Relaxed structures from a DFT study of Al at the coincidence interface of Rh(111) with β-Si3N4(0001)

They can include metastable forms and reference structures, such as a clean host or a free molecule. Learned potentials proposed many of the starting structures, and made any amorphous part.

A slab (N96Rh125Si72), relaxed in r2SCAN with the first 67 atoms held:
293
Lattice="13.4368 0 0 -6.7184 11.6366 0 0 0 34" pbc="T T F"
N 11.208 1.063 15.329
N 2.041 1.396 15.323
N 6.912 1.42 15.329
N 4.489 4.951 15.323
N 0.187 5.293 15.323
N 8.804 5.268 15.328
N -2.246 8.872 15.328
N 6.876 9.137 15.328
N 2.033 9.157 15.329
Si 5.164 1.599 15.392
Si -1.199 2.487 15.392
Si 9.484 3.669 15.429
Si -1.53 5.523 15.445
Si 5.546 6.323 15.445
Si 2.751 7.554 15.392
Si 5.152 9.348 15.429
Si -1.201 10.26 15.429
Si -4.018 11.432 15.445
N -2.229 3.907 15.501
N 4.496 7.736 15.501
N -2.269 11.634 15.501
N 2.239 3.88 16.629
N 8.957 0.001 16.717
Si 1.521 2.249 16.732
N -0.155 2.424 16.71
N 4.697 2.535 16.71
Si 4.01 4.074 16.732
Si 1.185 5.317 16.732
N 2.175 6.682 16.71
N -4.48 7.759 16.713
Si 10.708 0.245 16.761
Si 7.87 1.396 16.761
N 9.006 2.753 16.848
Si 8.342 6.039 16.802
N 6.59 6.101 16.846
N -1.86 6.539 16.846
Si -2.683 8.087 16.802
Si 7.775 9.151 16.802
Si 1.574 9.999 16.761
N 4.597 10.22 16.848
N -0.169 10.304 16.848
N -4.733 10.638 16.846
Rh 6.217 4.757 18.527
Rh -0.51 6.887 18.527
Rh -5.709 11.633 18.527
Rh 10.272 2.327 18.563
Rh 8.904 4.658 18.646
Rh -1.767 9.263 18.646
Rh 3.595 9.336 18.563
Rh 6.298 9.356 18.646
Rh -0.433 11.614 18.563
Rh -0.466 2.344 18.696
Rh 4.921 2.306 18.696
Rh 2.261 6.99 18.696
Rh 3.647 0.03 18.823
Rh 8.957 0.001 18.842
Rh 11.728 0.05 18.779
Rh 7.529 2.376 18.779
Rh -1.799 4.586 18.823
Rh -3.114 6.835 18.813
Rh 4.869 7.025 18.823
Rh 7.474 7.038 18.813
Rh 0.896 9.214 18.779
Rh -4.362 9.404 18.813
Rh 2.267 2.317 18.878
Rh 0.871 4.637 18.878
Rh 3.578 4.686 18.878
N 4.479 -0.001 6.502
N -2.242 3.881 6.502
N 4.48 7.76 6.502
N 11.189 1.039 6.7
N 2.022 1.425 6.702
N 6.943 1.415 6.7
N 4.473 4.92 6.702
N 0.221 5.295 6.702
N 8.739 5.307 6.707
N -2.248 8.796 6.707
N 2.022 9.186 6.7
N 6.943 9.174 6.707
Si 5.361 1.446 6.943
Si 12.006 2.393 6.943
Si 2.786 7.801 6.943
Si 5.362 9.204 6.95
Si -1.43 10.15 6.95
Si 2.787 0.04 6.951
Si 9.503 3.922 6.95
Si -1.36 5.325 6.951
Si 5.29 6.274 6.951
N 8.957 0.001 8.095
Si 10.698 0.184 8.063
Si 7.929 1.417 8.064
Si 1.528 2.28 8.064
N 2.239 3.88 8.095
Si 3.98 4.064 8.064
Si 1.209 5.296 8.064
Si 8.245 6.16 8.07
N -4.48 7.759 8.103
Si -2.739 7.942 8.07
Si 7.929 9.175 8.07
Si 1.527 10.039 8.063
N 4.666 2.42 8.159
N -0.239 2.508 8.159
N 9.008 2.833 8.166
N -2.054 6.299 8.169
N 6.48 6.388 8.169
N 2.29 6.712 8.159
N 4.666 10.178 8.166
N -0.239 10.266 8.166
N -4.428 10.59 8.169
N 4.478 0.001 9.573
N 11.226 0.994 9.582
N 1.965 1.417 9.584
N 6.963 1.469 9.582
Si 5.214 1.614 9.627
Si -1.211 2.436 9.627
Si 9.432 3.711 9.636
N -2.241 3.88 9.573
N 4.508 4.874 9.584
N 0.243 5.348 9.584
N 8.683 5.297 9.589
Si -1.506 5.494 9.639
Si 5.509 6.316 9.639
Si 2.714 7.59 9.627
N 4.479 7.759 9.573
N -2.211 8.752 9.589
N 1.964 9.177 9.582
N 6.962 9.227 9.589
Si 5.214 9.372 9.636
Si -1.211 10.194 9.636
Si -4.005 11.467 9.639
N 8.957 0.001 11.034
Si 10.702 0.185 11.024
Si 7.925 1.42 11.024
Si 1.527 2.274 11.025
N -0.227 2.454 11.05
N 4.707 2.458 11.05
N 2.239 3.88 11.037
Si 3.985 4.066 11.025
Si 1.204 5.299 11.025
Si 8.246 6.154 11.032
N 2.237 6.729 11.05
N -4.48 7.759 11.044
Si -2.735 7.946 11.032
Si 7.923 9.177 11.032
Si 1.526 10.034 11.024
N 8.956 2.85 11.063
N -2.012 6.338 11.067
N 6.493 6.333 11.067
N -0.227 10.212 11.063
N 4.706 10.215 11.063
N -4.483 10.606 11.067
N 4.475 -0.001 12.518
N 11.214 1.024 12.472
N 1.995 1.408 12.472
N 6.943 1.444 12.472
Si 5.189 1.607 12.495
Si -1.205 2.461 12.495
Si 9.451 3.693 12.512
N -2.24 3.884 12.518
N 4.501 4.905 12.472
N 0.22 5.327 12.472
N 8.72 5.291 12.479
Si -1.53 5.494 12.52
Si 5.521 6.337 12.52
Si 2.732 7.572 12.495
N 4.481 7.757 12.518
N -2.224 8.787 12.479
N 1.996 9.172 12.472
N 6.939 9.199 12.479
Si 5.189 9.364 12.512
Si -1.205 10.22 12.512
Si -3.993 11.446 12.52
N 8.957 0.001 13.941
Si 10.706 0.185 13.91
Si 7.924 1.424 13.91
Si 1.523 2.269 13.908
N -0.227 2.453 13.924
N 4.707 2.458 13.924
N 2.239 3.88 13.927
Si 3.992 4.066 13.908
Si 1.202 5.305 13.907
Si 8.258 6.146 13.923
N 2.236 6.729 13.924
N -4.48 7.759 13.948
Si -2.733 7.96 13.923
Si 7.91 9.171 13.923
Si 1.524 10.032 13.91
N 8.962 2.843 13.956
N 6.509 6.319 13.964
N -2.008 6.358 13.964
N -0.225 10.221 13.956
N 4.698 10.213 13.956
N -4.502 10.6 13.964
Rh 11.618 1.544 20.85
Rh 0.89 1.524 20.922
Rh 6.286 1.527 20.851
Rh 4.947 3.885 20.922
Rh 0.877 6.218 20.921
Rh 8.921 6.186 20.914
Rh -3.104 8.508 20.913
Rh 2.249 8.556 20.85
Rh 4.916 8.554 20.949
Rh 7.617 8.569 20.913
Rh 3.631 1.54 20.979
Rh 8.952 1.556 20.958
Rh -0.479 3.837 20.98
Rh 2.238 3.872 21.032
Rh 7.598 3.891 20.963
Rh 10.287 3.852 20.952
Rh -1.786 6.184 20.962
Rh 3.564 6.249 20.979
Rh 6.25 6.205 20.964
Rh -0.454 8.508 20.964
Rh 0.889 10.849 20.958
Rh -4.467 10.873 20.963
Rh -1.767 10.855 20.953
Rh 3.593 10.857 20.961
Rh 6.292 10.863 20.966
Rh -0.441 0.772 23.133
Rh 2.244 0.773 23.149
Rh 4.942 0.772 23.141
Rh 7.616 0.775 23.129
Rh 10.303 0.767 23.128
Rh 6.266 3.104 23.134
Rh 8.947 3.105 23.144
Rh 11.637 3.083 23.143
Rh -0.449 5.42 23.149
Rh 4.921 5.428 23.149
Rh 10.289 5.416 23.131
Rh 0.89 7.746 23.134
Rh 3.574 7.767 23.14
Rh 6.268 7.768 23.129
Rh 8.957 7.752 23.093
Rh -3.122 10.074 23.132
Rh -0.45 10.068 23.144
Rh 2.234 10.079 23.129
Rh 4.938 10.086 23.145
Rh 0.886 3.099 23.166
Rh 3.585 3.09 23.167
Rh 2.244 5.434 23.165
Rh 7.595 5.434 23.152
Rh -1.791 7.734 23.152
Rh -5.806 10.091 23.155
Rh -0.458 2.318 25.312
Rh 2.241 2.321 25.339
Rh 4.934 2.316 25.312
Rh 7.611 2.317 25.324
Rh 10.294 2.318 25.305
Rh -1.798 4.644 25.324
Rh 0.894 4.646 25.338
Rh 6.268 4.643 25.323
Rh 8.953 4.648 25.319
Rh 3.58 4.65 25.337
Rh -3.144 6.973 25.299
Rh -0.443 6.977 25.323
Rh 2.241 6.987 25.311
Rh 4.925 6.983 25.324
Rh 7.614 6.986 25.298
Rh -4.472 9.298 25.3
Rh -1.79 9.3 25.321
Rh 0.9 9.304 25.324
Rh 3.584 9.31 25.304
Rh 6.272 9.305 25.32
Rh -5.828 11.635 25.324
Rh -3.129 11.627 25.325
Rh -0.444 11.628 25.304
Rh 2.239 11.63 25.312
Rh 4.924 11.635 25.324
Rh 0.895 1.548 27.476
Rh 3.587 1.544 27.479
Rh 6.271 1.544 27.472
Rh 8.955 1.545 27.47
Rh 11.64 1.551 27.471
Rh -0.455 3.874 27.481
Rh 2.239 3.877 27.492
Rh 4.926 3.876 27.475
Rh 7.612 3.878 27.478
Rh 10.298 3.877 27.475
Rh -1.791 6.206 27.46
Rh 0.896 6.205 27.474
Rh 3.584 6.209 27.479
Rh 6.272 6.202 27.46
Rh 8.956 6.206 27.46
Rh -3.139 8.528 27.462
Rh -0.449 8.529 27.479
Rh 2.243 8.533 27.471
Rh 4.927 8.533 27.475
Rh 7.617 8.529 27.463
Rh -4.483 10.858 27.462
Rh -1.791 10.856 27.476
Rh 0.899 10.858 27.471
Rh 3.581 10.862 27.472
Rh 6.271 10.859 27.478
